Relaxed crystal structures

Na3IrF6 (R-3), relaxed in r2SCAN+rVV10:
{"group": "R-3", "cell": {"a": 5.705, "c": 13.902}, "sites": [["Na", "3a", 0, 0, 0], ["Na", "6c", 0, 0, 0.2799], ["Ir", "3b", 0, 0, 0.5], ["F", "18f", 0.0342, 0.4016, 0.2527]]}

Na3AlF6 (P21/c), relaxed in r2SCAN+rVV10:
{"group": "P2_1/n", "cell": {"a": 5.32, "b": 5.564, "c": 7.658, "beta": 90.44}, "sites": [["Al", "2a", 0, 0, 0], ["Na", "2d", 0, 0, 0.5], ["Na", "4e", 0.5184, 0.9402, 0.2467], ["F", "4e", 0.1108, 0.0476, 0.2212], ["F", "4e", 0.7236, 0.1745, 0.0491], ["F", "4e", 0.1643, 0.2707, 0.9333]]}

Li3AlF6 (Pna21), relaxed in r2SCAN+rVV10:
{"group": "Pna2_1", "cell": {"a": 9.368, "b": 8.155, "c": 4.836}, "sites": [["Li", "4a", 0.375, 0.3565, 0.505], ["Li", "4a", 0.1041, 0.4519, 0.4937], ["Li", "4a", 0.3533, 0.5492, 0.0001], ["Al", "4a", 0.1286, 0.2405, -0.0017], ["F", "4a", 0.2267, 0.067, 0.1392], ["F", "4a", 0.0236, 0.2433, 0.3105], ["F", "4a", 0.2377, 0.2344, 0.6927], ["F", "4a", 0.0269, 0.4027, 0.8486], ["F", "4a", 0.2461, 0.3838, 0.1726], ["F", "4a", 0.0126, 0.0888, 0.8302]]}

Li3AlF6 (R-3c), relaxed in r2SCAN+rVV10:
{"group": "R-3c", "cell": {"a": 7.73, "c": 13.409}, "sites": [["Al", "6a", 0, 0, 0.25], ["Li", "18e", 0.3618, 0, 0.25], ["F", "36f", 0.2226, 0.1014, 0.3259]]}

Na3(BF4)F2 (P21/m), relaxed in r2SCAN+rVV10:
{"group": "P2_1/m", "cell": {"a": 4.481, "b": 4.74, "c": 11.324, "beta": 100.68}, "sites": [["Na", "2e", 0.0395, 0.25, 0.1007], ["Na", "2e", 0.4445, 0.25, 0.889], ["Na", "2e", 0.8538, 0.25, 0.6761], ["B", "2e", 0.5995, 0.25, 0.3582], ["F", "2e", 0.2779, 0.25, 0.3257], ["F", "2e", 0.5315, 0.25, 0.0858], ["F", "2e", 0.6852, 0.25, 0.4826], ["F", "2e", 0.9382, 0.25, 0.8778], ["F", "4f", 0.293, 0.5076, 0.6892]]}

Na3AlF6 (R-3), no spin, relaxed in r2SCAN+rVV10:
{"group": "R-3", "cell": {"a": 8.978, "c": 10.549}, "sites": [["Al", "3a", 0, 0, 0], ["Al", "3b", 0, 0, 0.5], ["Na", "18f", 0.0404, 0.2707, 0.2065], ["F", "18f", 0.0243, 0.1788, 0.4042], ["F", "18f", 0.1745, 0.1492, 0.1007]]}

Na3AlF6 (Pa-3), no spin, relaxed in r2SCAN+rVV10:
{"group": "Pa-3", "cell": {"a": 10.271}, "sites": [["Al", "8c", 0.1277, 0.1277, 0.1277], ["Na", "24d", 0.4098, 0.2564, 0.1194], ["F", "24d", 0.2911, 0.091, 0.1924], ["F", "24d", 0.968, 0.1783, 0.0774]]}

Na3AlF6 (Ia-3d), no spin, relaxed in r2SCAN+rVV10:
{"group": "Ia-3d", "cell": {"a": 12.877}, "sites": [["Al", "16a", 0, 0, 0], ["Na", "24c", 0.125, 0, 0.25], ["Na", "24d", 0.375, 0, 0.25], ["F", "96h", 0.9785, 0.0392, 0.1335]]}

Na3AlF6 (R-3), relaxed in r2SCAN+rVV10:
{"group": "R-3", "cell": {"a": 8.975, "c": 10.555}, "sites": [["Al", "3a", 0, 0, 0], ["Al", "3b", 0, 0, 0.5], ["Na", "18f", 0.0405, 0.2708, 0.2066], ["F", "18f", 0.0239, 0.1787, 0.4042], ["F", "18f", 0.1745, 0.1492, 0.1007]]}

Na3ScF6 (P21/c), relaxed in r2SCAN+rVV10:
{"group": "P2_1/n", "cell": {"a": 5.495, "b": 5.772, "c": 7.981, "beta": 91.32}, "sites": [["Sc", "2a", 0, 0, 0], ["Na", "2d", 0, 0, 0.5], ["Na", "4e", 0.5212, 0.9374, 0.241], ["F", "4e", 0.1311, 0.0673, 0.2332], ["F", "4e", 0.7015, 0.1802, 0.0564], ["F", "4e", 0.1721, 0.287, 0.9198]]}

Na3AlF6 (P-31c), no spin, relaxed in r2SCAN+rVV10:
{"group": "P-31c", "cell": {"a": 5.476, "c": 9.708}, "sites": [["Al", "2c", "1/3", "2/3", 0.25], ["Na", "2a", 0, 0, 0.25], ["Na", "4f", "1/3", "2/3", 0.5525], ["F", "12i", 0.3284, 0.3965, 0.3595]]}

Na3AlF6 (P-31c), relaxed in r2SCAN+rVV10:
{"group": "P-31c", "cell": {"a": 5.475, "c": 9.709}, "sites": [["Al", "2c", "1/3", "2/3", 0.25], ["Na", "2a", 0, 0, 0.25], ["Na", "4f", "1/3", "2/3", 0.5525], ["F", "12i", 0.3283, 0.3964, 0.3595]]}

Na3AlF6 (P-31m), no spin, relaxed in r2SCAN+rVV10:
{"group": "P-31m", "cell": {"a": 5.499, "c": 5.703}, "sites": [["Al", "1a", 0, 0, 0], ["Na", "1b", 0, 0, 0.5], ["Na", "2c", "1/3", "2/3", 0], ["F", "6k", 0.2686, 0, 0.1832]]}
